Relaxed structures: Ag3TaSe4

In Ag3TaSe4, every Ta atom was replaced by V or Nb. Each began in the structure of Ag3TaSe4, and the atoms and the lattice relaxed within its symmetry.

Ag3TaSe4 (P-43m), relaxed in r2SCAN (our DFT code):
{"group": "P-43m", "cell": {"a": 6.231}, "sites": [["Ag", "3c", 0, 0.5, 0.5], ["Se", "4e", 0.2714, 0.2714, 0.2714], ["Ta", "1b", 0.5, 0.5, 0.5]]}

Ag3TaSe4 (P-43m), relaxed in AM05 (VASP):
{"group": "P-43m", "cell": {"a": 6.145}, "sites": [["Ag", "3c", 0, 0.5, 0.5], ["Se", "4e", 0.2685, 0.2685, 0.2685], ["Ta", "1b", 0.5, 0.5, 0.5]]}

Ag3TaSe4 (P-43m), relaxed in rMS-RPBEl (VASP):
{"group": "P-43m", "cell": {"a": 6.254}, "sites": [["Ag", "3c", 0, 0.5, 0.5], ["Se", "4e", 0.2719, 0.2719, 0.2719], ["Ta", "1b", 0.5, 0.5, 0.5]]}

Ag3TaSe4 (P-43m), relaxed in optB88-vdW (CP2K):
{"group": "P-43m", "cell": {"a": 6.279}, "sites": [["Ag", "3c", 0, 0.5, 0.5], ["Se", "4e", 0.27, 0.27, 0.27], ["Ta", "1b", 0.5, 0.5, 0.5]]}

Ag3VSe4 (P-43m), relaxed in AM05 (VASP):
{"group": "P-43m", "cell": {"a": 6.075}, "sites": [["Ag", "3c", 0, 0.5, 0.5], ["Se", "4e", 0.2738, 0.2738, 0.2738], ["V", "1b", 0.5, 0.5, 0.5]]}

Ag3VSe4 (P-43m), relaxed in optB88-vdW (CP2K):
{"group": "P-43m", "cell": {"a": 6.214}, "sites": [["Ag", "3c", 0, 0.5, 0.5], ["Se", "4e", 0.2751, 0.2751, 0.2751], ["V", "1b", 0.5, 0.5, 0.5]]}

Ag3NbSe4 (P-43m), relaxed in r2SCAN (our DFT code):
{"group": "P-43m", "cell": {"a": 6.203}, "sites": [["Ag", "3c", 0, 0.5, 0.5], ["Nb", "1b", 0.5, 0.5, 0.5], ["Se", "4e", 0.2693, 0.2693, 0.2693]]}

Ag3NbSe4 (P-43m), relaxed in AM05 (VASP):
{"group": "P-43m", "cell": {"a": 6.121}, "sites": [["Ag", "3c", 0, 0.5, 0.5], ["Nb", "1b", 0.5, 0.5, 0.5], ["Se", "4e", 0.2664, 0.2664, 0.2664]]}

Ag3NbSe4 (P-43m), relaxed in rMS-RPBEl (VASP):
{"group": "P-43m", "cell": {"a": 6.229}, "sites": [["Ag", "3c", 0, 0.5, 0.5], ["Nb", "1b", 0.5, 0.5, 0.5], ["Se", "4e", 0.2702, 0.2702, 0.2702]]}

Ag3NbSe4 (P-43m), relaxed in optB88-vdW (CP2K):
{"group": "P-43m", "cell": {"a": 6.247}, "sites": [["Ag", "3c", 0, 0.5, 0.5], ["Nb", "1b", 0.5, 0.5, 0.5], ["Se", "4e", 0.2674, 0.2674, 0.2674]]}
